Relaxed point defects in Dy2O3 (Ia-3)

Each is one defect in a periodic cell, named by the atoms that it adds and removes. Nearby atoms may have rearranged, and its site needn't be the most stable one. Unless it was free, the lattice is the bulk crystal's, which may come from another functional.

Tc in place of one Dy atom (Dy31O48Tc, charge +4), loosely relaxed in r2SCAN:
80
Lattice="0 0 -10.5978 0 10.5978 0 10.5978 0 0" pbc="T T T"
Dy 7.903 2.313 -10.581
Dy 2.685 3.022 -10.529
O 9.319 9.39 -9.885
O 3.828 1.38 -9.567
O 6.819 3.911 -9.571
O 1.483 6.748 -9.557
O 9.88 1.279 -9.393
O 1.208 9.88 -9.319
O 1.032 3.83 -9.22
O 6.344 6.811 -9.247
O 4.156 9.103 -9.233
O 6.747 1.043 -9.115
O 3.918 4.248 -9.102
O 9.23 6.443 -9.105
Dy 5.325 2.666 -8.279
Dy 0.019 7.906 -8.286
Dy 3.02 0.069 -7.913
Dy 2.32 5.327 -7.933
Dy 7.611 5.326 -7.94
Dy 8.283 10.578 -7.908
Dy 0.07 2.686 -7.579
Dy 5.269 7.936 -7.614
O 1.379 1.033 -6.77
O 9.243 4.252 -6.815
O 3.909 6.357 -6.78
O 9.551 9.112 -6.751
O 6.684 9.567 -6.823
O 4.246 1.498 -6.681
O 6.357 3.819 -6.689
O 1.029 6.821 -6.688
O 9.102 1.366 -6.447
O 1.496 3.919 -6.353
O 6.777 6.686 -6.361
O 3.785 9.243 -6.347
Dy 10.596 0 -5.303
Dy 2.665 2.321 -5.273
Dy 7.937 2.985 -5.329
Dy 5.298 5.299 -5.302
Dy 10.597 5.298 -5.302
Dy 2.659 7.612 -5.273
Dy 7.929 8.276 -5.328
Dy 5.295 10.597 -5.302
O 6.808 1.353 -4.257
O 9.098 6.677 -4.251
O 3.819 3.911 -4.243
O 1.492 9.231 -4.155
O 1.042 1.484 -3.852
O 9.566 3.777 -3.915
O 4.239 6.778 -3.913
O 6.349 9.101 -3.921
O 3.912 1.031 -3.779
O 6.686 4.24 -3.824
O 1.352 6.345 -3.789
O 9.216 9.565 -3.833
Dy 5.326 2.662 -2.987
Dy 10.523 7.909 -3.026
Dy 2.314 0.02 -2.696
Dy 2.984 5.271 -2.664
Dy 8.275 5.271 -2.67
Dy 7.575 10.528 -2.689
Dy 10.576 2.693 -2.317
Dy 5.27 7.931 -2.323
O 1.365 4.155 -1.498
O 6.677 6.349 -1.499
O 3.848 9.555 -1.487
O 6.44 1.495 -1.369
O 4.251 3.787 -1.356
O 9.562 6.767 -1.382
O 9.388 0.712 -1.283
O 0.718 9.316 -1.212
O 9.111 3.849 -1.046
O 3.776 6.685 -1.032
O 6.768 9.218 -1.035
O 1.281 1.21 -0.719
Dy 7.91 7.576 -0.072
Tc 0.002 0 -0.004
Dy 5.298 0 -0.002
Dy 5.297 5.298 -0.002
Dy 10.596 5.299 -0.002
Dy 2.693 8.283 -0.021

Tc in place of one Dy atom (Dy31O48Tc, charge +2, atomic moments summing to 1.9 μB), loosely relaxed in r2SCAN:
80
Lattice="0 0 -10.5978 0 10.5978 0 10.5978 0 0" pbc="T T T"
Dy 7.947 2.283 -10.569
Dy 2.656 3.001 -10.546
O 9.265 9.357 -9.792
O 3.824 1.379 -9.563
O 6.816 3.918 -9.559
O 1.492 6.724 -9.563
O 9.747 1.345 -9.334
O 1.264 9.783 -9.289
O 1.038 3.833 -9.22
O 6.349 6.814 -9.244
O 4.176 9.107 -9.235
O 6.716 1.039 -9.107
O 3.919 4.249 -9.103
O 9.234 6.428 -9.105
Dy 5.318 2.661 -8.286
Dy 0.028 7.963 -8.333
Dy 2.996 0.051 -7.939
Dy 2.309 5.32 -7.941
Dy 7.614 5.321 -7.948
Dy 8.319 10.589 -7.95
Dy 0.043 2.654 -7.609
Dy 5.278 7.948 -7.616
O 1.378 1.039 -6.768
O 9.239 4.249 -6.814
O 3.915 6.355 -6.786
O 6.682 9.561 -6.823
O 4.245 1.497 -6.679
O 6.355 3.815 -6.683
O 1.032 6.825 -6.694
O 9.56 9.11 -6.736
O 9.103 1.368 -6.411
O 1.492 3.919 -6.353
O 6.781 6.681 -6.358
O 3.783 9.24 -6.352
Dy 5.297 -0.001 -5.301
Dy 10.596 0 -5.302
Dy 2.655 2.31 -5.276
Dy 7.946 2.986 -5.318
Dy 5.297 5.298 -5.302
Dy 10.596 5.299 -5.302
Dy 2.649 7.61 -5.284
Dy 7.94 8.286 -5.327
O 6.812 1.357 -4.252
O 3.813 3.916 -4.245
O 9.102 6.678 -4.249
O 1.492 9.23 -4.194
O 1.036 1.487 -3.865
O 9.564 3.772 -3.909
O 4.241 6.781 -3.92
O 6.351 9.099 -3.924
O 3.913 1.037 -3.78
O 6.68 4.243 -3.817
O 1.356 6.347 -3.789
O 9.218 9.557 -3.834
Dy 5.318 2.649 -2.987
Dy 10.554 7.944 -2.993
Dy 2.276 0.006 -2.654
Dy 2.982 5.277 -2.654
Dy 8.286 5.276 -2.662
Dy 7.6 10.547 -2.664
Dy 10.566 2.635 -2.27
Dy 5.277 7.936 -2.317
O 1.361 4.168 -1.497
O 6.677 6.35 -1.499
O 3.88 9.559 -1.496
O 6.418 1.491 -1.368
O 4.245 3.782 -1.359
O 9.556 6.765 -1.383
O 9.331 0.814 -1.314
O 0.853 9.25 -1.271
O 9.104 3.874 -1.039
O 3.779 6.679 -1.044
O 6.772 9.218 -1.041
O 1.33 1.238 -0.807
Dy 7.94 7.598 -0.055
Dy 5.297 -0.001 -0.003
Tc 10.596 0 -0.002
Dy 5.298 5.299 -0.004
Dy 10.596 5.299 -0.003
Dy 2.647 8.314 -0.035

Tc in place of one Dy atom (Dy31O48Tc, charge -2, atomic moments summing to 2 μB), relaxed in r2SCAN:
80
Lattice="0 0 -10.5978 0 10.5978 0 10.5978 0 0" pbc="T T T"
Dy 5.284 5.334 -10.592
Dy 10.576 5.307 -10.587
Dy 7.965 7.619 -10.581
Dy 2.631 8.324 -10.571
Dy 5.256 0.012 -10.515
O 3.994 1.57 -9.807
O 6.794 3.963 -9.569
O 1.482 6.679 -9.586
O 9.118 9.239 -9.563
O 9.539 1.514 -9.249
O 1.033 3.803 -9.237
O 6.334 6.841 -9.214
O 1.329 9.74 -9.208
O 6.696 1.045 -9.078
O 3.907 4.317 -9.115
O 9.236 6.359 -9.099
O 4.122 9.098 -9.099
Dy 5.258 2.635 -8.314
Dy 0.12 8.031 -8.237
Dy 2.275 5.293 -7.963
Dy 8.306 10.588 -7.953
Dy 7.619 5.318 -7.943
Tc 2.604 9.912 -7.672
Dy 0.05 2.579 -7.619
Dy 5.264 7.968 -7.565
O 1.449 0.942 -6.829
O 9.251 4.208 -6.831
O 3.901 6.323 -6.795
O 6.686 9.558 -6.807
O 6.397 3.862 -6.695
O 0.946 6.66 -6.687
O 9.496 9.059 -6.677
O 4.465 1.723 -6.51
O 9.147 1.34 -6.357
O 1.508 3.863 -6.358
O 6.775 6.682 -6.331
O 3.91 9.257 -6.173
Dy 2.56 7.654 -5.419
Dy 0.126 10.482 -5.392
Dy 5.345 0.079 -5.338
Dy 2.702 2.261 -5.344
Dy 7.949 2.975 -5.338
Dy 10.594 5.24 -5.301
Dy 5.274 5.289 -5.314
Dy 7.938 8.289 -5.287
O 9.091 6.64 -4.261
O 6.84 1.397 -4.219
O 3.782 3.926 -4.247
O 1.509 9.188 -4.161
O 1.056 1.459 -3.956
O 9.515 3.777 -3.937
O 4.253 6.812 -3.944
O 6.359 9.125 -3.918
O 3.948 1.038 -3.77
O 6.66 4.253 -3.815
O 1.354 6.336 -3.848
O 9.239 9.521 -3.799
Dy 5.298 2.654 -2.976
Dy 10.595 7.932 -2.989
Dy 2.99 5.341 -2.684
Dy 8.269 5.293 -2.656
Dy 2.317 0.004 -2.642
Dy 7.609 10.592 -2.648
Dy 0.006 2.649 -2.35
Dy 5.285 7.977 -2.319
O 9.206 1.088 -1.527
O 1.35 4.289 -1.54
O 6.662 6.359 -1.503
O 6.342 1.482 -1.362
O 4.264 3.877 -1.403
O 9.537 6.787 -1.375
O 1.021 9.102 -1.367
O 3.923 9.556 -1.45
O 1.477 1.403 -1.086
O 9.092 3.93 -1.058
O 3.792 6.71 -1.044
O 6.801 9.223 -1.036
Dy 10.566 0.035 -0.052
Dy 7.924 2.322 -0.003
Dy 2.662 3.017 -0.032

Tc in place of one Dy atom (Dy31O48Tc, charge -1, atomic moments summing to 2.8 μB), relaxed in r2SCAN:
80
Lattice="0 0 -10.5978 0 10.5978 0 10.5978 0 0" pbc="T T T"
Dy 5.285 5.326 -10.594
Dy 10.581 5.302 -10.595
Dy 7.955 7.621 -10.593
Dy 5.259 0.023 -10.524
O 3.986 1.56 -9.798
O 6.795 3.96 -9.569
O 1.484 6.688 -9.564
O 9.111 9.238 -9.561
O 9.549 1.509 -9.242
O 1.033 3.805 -9.235
O 6.324 6.851 -9.22
O 1.322 9.674 -9.196
O 6.697 1.039 -9.079
O 3.911 4.313 -9.112
O 9.234 6.367 -9.1
O 4.037 9.099 -9.05
Dy 5.257 2.631 -8.313
Dy 0.054 7.99 -8.264
Dy 2.285 5.29 -7.961
Dy 7.617 5.309 -7.951
Dy 8.31 10.592 -7.953
Tc 2.651 10.009 -7.73
Dy 0.05 2.592 -7.624
Dy 5.298 7.962 -7.562
O 1.472 0.849 -6.827
O 9.259 4.211 -6.842
O 3.905 6.355 -6.801
O 6.696 9.557 -6.8
O 6.395 3.859 -6.696
O 0.985 6.695 -6.682
O 9.533 9.076 -6.666
O 4.446 1.702 -6.521
O 9.158 1.355 -6.351
O 1.51 3.849 -6.364
O 6.779 6.68 -6.336
O 3.887 9.27 -6.213
Dy 2.598 7.63 -5.365
Dy 5.345 0.077 -5.335
Dy 2.715 2.267 -5.33
Dy 7.949 2.986 -5.331
Dy 0.002 5.251 -5.31
Dy 5.28 5.281 -5.318
Dy 7.943 8.286 -5.289
Dy 0.046 10.535 -5.311
O 3.788 3.921 -4.251
O 9.101 6.646 -4.266
O 6.841 1.396 -4.223
O 1.5 9.203 -4.207
O 1.051 1.475 -3.954
O 9.526 3.789 -3.941
O 4.249 6.808 -3.948
O 6.36 9.119 -3.922
O 3.948 1.037 -3.769
O 6.661 4.259 -3.818
O 1.365 6.338 -3.843
O 9.234 9.53 -3.794
Dy 5.304 2.655 -2.975
Dy -0.001 7.926 -2.996
Dy 2.995 5.327 -2.675
Dy 8.274 5.295 -2.657
Dy 2.317 0.006 -2.647
Dy 7.597 10.594 -2.638
Dy 0 2.658 -2.338
Dy 5.29 7.972 -2.319
O 9.206 1.08 -1.52
O 1.352 4.289 -1.535
O 6.664 6.358 -1.504
O 6.334 1.476 -1.355
O 4.265 3.868 -1.403
O 9.542 6.791 -1.378
O 1.021 9.105 -1.38
O 3.92 9.552 -1.447
O 1.477 1.398 -1.084
O 9.094 3.931 -1.055
O 3.792 6.703 -1.049
O 6.79 9.221 -1.036
Dy 10.568 0.038 -0.052
Dy 7.926 2.319 0.001
Dy 2.665 3.015 -0.029
Dy 2.615 8.306 -0.017

Tc in place of one Dy atom (Dy31O48Tc, charge -4), loosely relaxed in r2SCAN:
80
Lattice="0 0 -10.5978 0 10.5978 0 10.5978 0 0" pbc="T T T"
Dy 5.249 5.307 -10.579
Dy 7.923 7.625 -10.571
Dy 5.278 10.546 -10.559
Dy 2.507 2.936 -10.513
Dy 2.65 8.398 -10.478
Dy 0.21 0.139 -10.443
O 3.935 1.459 -9.674
O 6.767 3.923 -9.575
O 1.477 6.705 -9.56
O 9.085 9.225 -9.516
O 4.47 8.899 -9.358
O 9.422 1.54 -9.249
O 0.929 3.972 -9.246
O 6.371 6.751 -9.206
O 6.665 1.031 -9.102
O 3.899 4.299 -9.099
O 9.198 6.335 -9.144
O 1.306 9.447 -8.871
Tc 2.373 0.658 -8.728
Dy 5.27 2.624 -8.292
Dy 10.56 7.932 -8.249
Dy 8.289 0.002 -7.966
Dy 2.266 5.296 -7.965
Dy 7.607 5.286 -7.957
Dy 0.258 2.424 -7.797
Dy 5.26 7.985 -7.564
O 1.445 0.778 -6.763
O 9.208 4.318 -6.769
O 3.903 6.291 -6.793
O 6.708 9.55 -6.795
O 6.381 3.831 -6.704
O 1.029 6.754 -6.65
O 9.511 9.058 -6.64
O 4.526 1.678 -6.495
O 9.153 1.351 -6.374
O 1.519 3.867 -6.363
O 6.78 6.661 -6.321
O 4.017 9.032 -6.056
Dy 2.696 2.203 -5.419
Dy 7.987 2.975 -5.368
Dy 0.007 5.231 -5.33
Dy 5.276 5.249 -5.323
Dy 2.665 7.576 -5.284
Dy 7.939 8.271 -5.275
Dy 0.033 10.563 -5.331
Dy 5.304 10.59 -5.333
O 3.778 3.888 -4.265
O 9.119 6.655 -4.256
O 6.864 1.365 -4.225
O 1.487 9.176 -4.231
O 1.02 1.489 -4.01
O 9.517 3.804 -3.953
O 4.267 6.724 -3.901
O 6.385 9.084 -3.889
O 3.928 1.019 -3.8
O 6.663 4.24 -3.829
O 1.367 6.313 -3.77
O 9.238 9.516 -3.782
Dy 5.288 2.619 -3.008
Dy 0.019 7.953 -2.964
Dy 8.259 5.307 -2.672
Dy 2.303 10.589 -2.672
Dy 2.994 5.259 -2.62
Dy 7.64 10.596 -2.628
Dy 10.578 2.645 -2.363
Dy 5.272 7.947 -2.303
O 9.232 1.101 -1.51
O 1.318 4.283 -1.516
O 6.646 6.339 -1.501
O 3.935 9.554 -1.543
O 6.336 1.467 -1.391
O 4.288 3.805 -1.392
O 9.49 6.835 -1.396
O 1.498 1.461 -1.275
O 1.058 9.126 -1.339
O 9.067 3.962 -1.078
O 6.8 9.215 -1.055
O 3.758 6.686 -1.034
Dy 7.919 2.314 -0.032
Dy 10.58 5.361 -0.041

Tc in place of one Dy atom (Dy31O48Tc, charge -3, atomic moments summing to 2.8 μB), loosely relaxed in r2SCAN:
80
Lattice="0 0 -10.5978 0 10.5978 0 10.5978 0 0" pbc="T T T"
Dy 5.298 0.019 -10.581
Dy 5.281 5.338 -10.578
Dy 10.585 5.322 -10.589
Dy 7.948 7.62 -10.565
Dy 2.7 8.345 -10.515
O 3.989 1.544 -9.807
O 6.788 3.942 -9.573
O 1.485 6.682 -9.604
O 9.116 9.235 -9.559
O 4.518 8.936 -9.426
O 9.547 1.511 -9.244
O 1.033 3.818 -9.239
O 6.37 6.77 -9.192
O 1.348 9.707 -9.175
O 6.706 1.055 -9.104
O 3.903 4.305 -9.107
O 9.237 6.337 -9.101
Dy 5.252 2.615 -8.322
Dy 0.121 8.017 -8.222
Dy 2.272 5.318 -7.958
Dy 8.288 10.591 -7.955
Dy 7.604 5.315 -7.943
Dy 0.018 2.631 -7.616
Dy 5.214 7.994 -7.607
Tc 2.5 9.819 -7.51
O 1.376 1.13 -6.802
O 9.227 4.231 -6.789
O 3.896 6.292 -6.778
O 6.658 9.569 -6.814
O 6.38 3.855 -6.693
O 0.895 6.634 -6.674
O 9.462 9.06 -6.687
O 4.442 1.714 -6.522
O 9.106 1.347 -6.366
O 1.503 3.921 -6.34
O 6.765 6.689 -6.337
O 3.907 9.219 -6.107
Dy 2.679 2.288 -5.354
Dy 2.531 7.623 -5.416
Dy 0.144 10.485 -5.433
Dy 5.325 0.081 -5.336
Dy 7.934 2.978 -5.335
Dy 10.58 5.24 -5.274
Dy 5.271 5.306 -5.313
Dy 7.921 8.29 -5.297
O 6.821 1.402 -4.234
O 3.782 3.945 -4.24
O 9.072 6.648 -4.242
O 1.495 9.179 -4.148
O 1.053 1.463 -3.946
O 9.501 3.766 -3.917
O 4.255 6.808 -3.929
O 6.359 9.132 -3.925
O 3.933 1.056 -3.777
O 6.657 4.261 -3.808
O 1.336 6.335 -3.815
O 9.243 9.528 -3.821
Dy 5.29 2.661 -2.988
Dy 10.586 7.953 -2.972
Dy 7.636 0.007 -2.675
Dy 2.99 5.344 -2.669
Dy 2.305 0 -2.648
Dy 8.264 5.295 -2.643
Dy 0.014 2.64 -2.34
Dy 5.288 7.983 -2.318
O 9.233 1.073 -1.519
O 1.355 4.278 -1.536
O 6.657 6.354 -1.489
O 3.927 9.573 -1.516
O 6.39 1.519 -1.403
O 4.262 3.866 -1.395
O 9.522 6.795 -1.365
O 1.035 9.105 -1.35
O 1.484 1.4 -1.07
O 9.101 3.932 -1.054
O 6.854 9.23 -1.093
O 3.789 6.705 -1.047
Dy 10.591 0.021 -0.026
Dy 7.942 2.321 -0.007
Dy 2.665 3.01 -0.019

Tc in place of one Dy atom (Dy63O96Tc, atomic moments summing to 1.9 μB), relaxed in r2SCAN:
160
Lattice="-10.5978 -10.5978 0 -10.5978 0 -10.5978 0 -10.5978 -10.5978" pbc="T T T"
O -12.011 -11.916 -20.212
O -14.84 -14.384 -19.833
O -17.278 -16.949 -19.703
Dy -13.586 -15.885 -18.552
Dy -12.872 -10.614 -18.574
Dy -15.898 -13.246 -18.206
Dy -10.581 -7.975 -18.236
O -17.273 -14.849 -17.391
O -14.518 -11.644 -17.404
O -9.228 -9.558 -17.383
O -16.949 -19.703 -17.279
O -14.85 -17.391 -17.273
O -11.639 -12.098 -17.285
O -12.093 -9.228 -16.976
O -19.703 -17.279 -16.949
O -14.405 -14.525 -16.945
Dy -13.246 -18.206 -15.898
Dy -15.9 -15.9 -15.9
Dy -18.552 -13.586 -15.885
Dy -13.249 -12.905 -15.906
Dy -10.602 -10.599 -15.898
Dy -7.947 -8.292 -15.897
O -12.098 -14.528 -14.854
O -9.106 -11.969 -14.852
O -14.397 -9.227 -14.855
O -14.384 -19.833 -14.84
O -17.391 -17.273 -14.849
O -11.644 -17.404 -14.519
O -16.944 -14.405 -14.525
O -14.854 -12.098 -14.528
O -9.555 -9.104 -14.524
O -11.643 -6.797 -14.529
O -14.525 -16.945 -14.405
O -9.228 -14.856 -14.397
O -19.833 -14.84 -14.384
O -11.975 -11.644 -14.407
O -6.667 -9.554 -14.399
Dy -15.885 -18.552 -13.586
Dy -10.601 -13.249 -13.594
Dy -18.206 -15.898 -13.246
Dy -12.905 -15.906 -13.248
Dy -13.594 -10.601 -13.249
Dy -8.293 -10.598 -13.247
Dy -2.96 -10.615 -13.221
Dy -12.904 -5.299 -13.249
Dy -10.614 -18.574 -12.872
Dy -15.906 -13.249 -12.905
Dy -5.299 -13.249 -12.904
Dy -10.598 -7.949 -12.903
O -9.228 -16.976 -12.093
O -14.528 -14.854 -12.098
O -17.285 -11.639 -12.098
O -6.672 -11.64 -12.092
O -11.971 -9.556 -12.095
O -9.227 -6.344 -12.09
O -11.916 -20.212 -12.01
O -11.643 -14.407 -11.975
O -9.556 -12.096 -11.972
O -14.852 -9.106 -11.969
O -4.22 -9.103 -11.968
O -6.341 -6.799 -11.969
O -11.638 -3.813 -11.968
O -20.211 -12.012 -11.917
O -12.098 -17.285 -11.64
O -17.404 -14.519 -11.644
O -6.797 -14.529 -11.643
O -14.407 -11.975 -11.643
O -3.813 -11.969 -11.638
O -9.101 -9.225 -11.64
O -12.092 -6.672 -11.641
Dy -7.975 -18.236 -10.582
Dy -10.599 -15.898 -10.602
Dy -13.248 -13.594 -10.601
Dy -18.574 -12.872 -10.614
Dy -7.949 -12.903 -10.598
Dy -15.898 -10.602 -10.599
Dy -10.598 -10.598 -10.599
Dy -5.297 -10.594 -10.597
Dy -13.247 -8.293 -10.598
Dy -2.622 -8.324 -10.582
Dy -7.948 -7.602 -10.595
Dy -10.597 -5.297 -10.594
Dy -5.299 -5.3 -10.599
Dy -13.221 -2.961 -10.614
O -9.104 -14.524 -9.555
O -12.096 -11.971 -9.556
O -17.383 -9.227 -9.558
O -6.789 -9.221 -9.553
O -14.399 -6.668 -9.554
O -3.792 -6.678 -9.552
O -9.098 -3.911 -9.556
O -0.984 -9.185 -9.279
O -9.558 -17.383 -9.228
O -14.856 -14.397 -9.228
O -16.976 -12.093 -9.228
O -6.344 -12.09 -9.227
O -11.64 -9.101 -9.225
O -9.553 -6.788 -9.221
O -9.28 -0.983 -9.186
O -11.969 -14.852 -9.106
O -9.225 -11.64 -9.101
O -14.524 -9.556 -9.104
O -3.911 -9.556 -9.098
O -6.668 -6.342 -9.098
O -11.968 -4.22 -9.103
Dy -10.598 -13.247 -8.293
Dy -15.897 -7.947 -8.292
Dy -5.29 -7.947 -8.291
Dy -10.582 -2.621 -8.324
Dy -18.236 -10.581 -7.975
Dy -8.292 -15.897 -7.947
Dy -12.903 -10.598 -7.949
Dy -7.602 -10.595 -7.948
Dy -8.291 -5.29 -7.948
Dy -2.99 -5.298 -7.95
Dy -10.595 -7.948 -7.602
Dy -5.311 -2.645 -7.61
O -14.529 -11.643 -6.797
O -9.221 -9.553 -6.789
O -1.364 -6.357 -6.813
O -11.969 -6.341 -6.799
O -6.672 -4.252 -6.791
O -9.553 -14.399 -6.668
O -11.64 -12.092 -6.672
O -6.342 -9.098 -6.668
O -4.252 -6.791 -6.671
O -9.552 -3.792 -6.678
O -6.812 -1.364 -6.357
O -6.799 -11.969 -6.341
O -12.09 -9.227 -6.344
O -9.098 -6.668 -6.342
O -3.805 -3.923 -6.346
Dy -13.249 -12.904 -5.3
Dy -10.594 -10.597 -5.297
Dy -5.3 -10.599 -5.299
Dy -7.947 -8.291 -5.29
Dy -2.645 -7.61 -5.311
Dy -10.599 -5.299 -5.3
Dy -5.296 -5.296 -5.296
Dy -0.001 -5.3 -5.3
Dy -7.95 -2.99 -5.298
Dy -5.299 -0.001 -5.3
O -6.791 -6.671 -4.252
O -9.103 -11.968 -4.221
O -1.493 -3.918 -4.247
O -9.556 -9.098 -3.911
O -6.346 -3.805 -3.923
O -4.247 -1.493 -3.918
O -11.968 -11.638 -3.813
O -6.678 -9.552 -3.792
O -3.923 -6.346 -3.806
Dy -10.614 -13.221 -2.961
Dy -5.298 -7.95 -2.99
Dy -8.324 -10.583 -2.621
Dy -7.61 -5.311 -2.645
O -3.918 -4.247 -1.493
O -6.357 -6.812 -1.364
O -9.186 -9.28 -0.983
Dy -5.299 -5.299 -0.001
Tc 0 0 0

Tc in place of one Dy atom (Dy63O96Tc, charge +1, atomic moments summing to 2.9 μB), relaxed in r2SCAN:
160
Lattice="-10.5978 -10.5978 0 -10.5978 0 -10.5978 0 -10.5978 -10.5978" pbc="T T T"
O -11.966 -11.885 -20.308
O -14.842 -14.387 -19.832
O -17.277 -16.948 -19.701
Dy -12.867 -10.618 -18.568
Dy -13.582 -15.887 -18.549
Dy -15.9 -13.246 -18.205
Dy -10.567 -7.956 -18.214
O -17.273 -14.849 -17.388
O -14.511 -11.638 -17.41
O -9.224 -9.558 -17.381
O -16.948 -19.701 -17.277
O -14.849 -17.388 -17.273
O -11.642 -12.097 -17.308
O -12.098 -9.23 -16.999
O -19.701 -17.278 -16.948
O -14.404 -14.524 -16.948
Dy -13.246 -18.205 -15.899
Dy -15.896 -15.896 -15.896
Dy -18.549 -13.582 -15.887
Dy -13.25 -12.909 -15.906
Dy -10.6 -10.598 -15.895
Dy -7.946 -8.292 -15.885
O -12.099 -14.532 -14.854
O -9.112 -11.97 -14.856
O -14.398 -9.23 -14.854
O -14.387 -19.832 -14.841
O -17.388 -17.273 -14.849
O -11.638 -17.411 -14.511
O -16.948 -14.405 -14.524
O -14.854 -12.099 -14.532
O -9.561 -9.106 -14.526
O -11.643 -6.797 -14.529
O -14.524 -16.948 -14.404
O -9.23 -14.855 -14.397
O -19.832 -14.842 -14.387
O -11.973 -11.646 -14.417
O -6.666 -9.553 -14.398
Dy -15.887 -18.55 -13.582
Dy -10.603 -13.25 -13.589
Dy -18.205 -15.899 -13.246
Dy -12.909 -15.905 -13.25
Dy -13.589 -10.603 -13.25
Dy -8.294 -10.598 -13.247
Dy -2.981 -10.629 -13.239
Dy -12.903 -5.31 -13.249
Dy -10.619 -18.568 -12.867
Dy -15.905 -13.25 -12.909
Dy -5.31 -13.249 -12.903
Dy -10.598 -7.949 -12.902
O -9.23 -16.999 -12.098
O -14.532 -14.854 -12.099
O -17.308 -11.642 -12.097
O -6.669 -11.635 -12.09
O -11.972 -9.554 -12.095
O -9.226 -6.34 -12.083
O -11.885 -20.308 -11.966
O -11.646 -14.417 -11.973
O -9.555 -12.095 -11.972
O -14.855 -9.112 -11.97
O -4.197 -9.098 -11.965
O -6.341 -6.798 -11.965
O -11.638 -3.814 -11.972
O -20.307 -11.966 -11.885
O -12.097 -17.308 -11.642
O -17.411 -14.511 -11.638
O -6.797 -14.529 -11.642
O -14.417 -11.974 -11.646
O -3.815 -11.972 -11.637
O -9.1 -9.224 -11.641
O -12.09 -6.67 -11.635
Dy -7.956 -18.214 -10.567
Dy -10.598 -15.896 -10.6
Dy -13.25 -13.589 -10.602
Dy -18.569 -12.867 -10.618
Dy -7.949 -12.902 -10.598
Dy -15.895 -10.6 -10.598
Dy -10.598 -10.598 -10.598
Dy -5.3 -10.596 -10.597
Dy -13.247 -8.294 -10.598
Dy -2.627 -8.329 -10.577
Dy -7.946 -7.607 -10.593
Dy -10.597 -5.3 -10.596
Dy -5.299 -5.299 -10.598
Dy -13.239 -2.981 -10.628
O -9.106 -14.526 -9.56
O -12.095 -11.972 -9.554
O -17.381 -9.224 -9.558
O -14.398 -6.666 -9.553
O -3.785 -6.685 -9.558
O -9.099 -3.888 -9.554
O -6.779 -9.222 -9.55
O -0.888 -9.23 -9.31
O -9.558 -17.381 -9.223
O -14.855 -14.398 -9.23
O -16.999 -12.098 -9.23
O -6.34 -12.084 -9.226
O -11.641 -9.1 -9.224
O -9.55 -6.778 -9.222
O -9.31 -0.888 -9.23
O -11.97 -14.856 -9.112
O -9.224 -11.641 -9.1
O -14.526 -9.561 -9.106
O -3.888 -9.554 -9.098
O -6.664 -6.341 -9.096
O -11.966 -4.197 -9.098
Dy -10.598 -13.247 -8.294
Dy -15.886 -7.946 -8.292
Dy -5.29 -7.946 -8.286
Dy -10.577 -2.627 -8.329
Dy -18.214 -10.567 -7.956
Dy -8.292 -15.886 -7.946
Dy -12.902 -10.598 -7.949
Dy -7.607 -10.593 -7.946
Dy -8.287 -5.291 -7.945
Dy -2.99 -5.296 -7.95
Dy -10.593 -7.946 -7.606
Dy -5.309 -2.646 -7.613
O -14.529 -11.643 -6.797
O -9.222 -9.55 -6.778
O -1.364 -6.354 -6.809
O -11.965 -6.341 -6.798
O -6.671 -4.247 -6.791
O -9.553 -14.399 -6.666
O -11.635 -12.09 -6.669
O -6.341 -9.096 -6.664
O -4.247 -6.791 -6.671
O -9.557 -3.785 -6.685
O -6.809 -1.364 -6.354
O -6.798 -11.966 -6.341
O -12.084 -9.226 -6.34
O -9.096 -6.664 -6.341
O -3.807 -3.923 -6.347
Dy -13.249 -12.904 -5.31
Dy -10.596 -10.597 -5.3
Dy -5.299 -10.598 -5.299
Dy -7.945 -8.287 -5.29
Dy -2.646 -7.613 -5.308
Dy -10.598 -5.299 -5.299
Dy -5.3 -5.3 -5.299
Dy 0 -5.299 -5.299
Dy -7.95 -2.99 -5.296
Dy -5.299 0 -5.299
O -9.098 -11.966 -4.197
O -6.791 -6.671 -4.247
O -1.494 -3.918 -4.247
O -9.554 -9.099 -3.887
O -6.347 -3.807 -3.922
O -4.247 -1.494 -3.918
O -11.972 -11.638 -3.814
O -6.685 -9.558 -3.785
O -3.923 -6.347 -3.807
Dy -10.629 -13.239 -2.981
Dy -5.296 -7.95 -2.99
Dy -8.329 -10.578 -2.627
Dy -7.613 -5.309 -2.646
O -3.918 -4.248 -1.494
O -6.354 -6.809 -1.363
O -9.23 -9.311 -0.887
Dy -5.299 -5.299 0
Tc 0 0 0
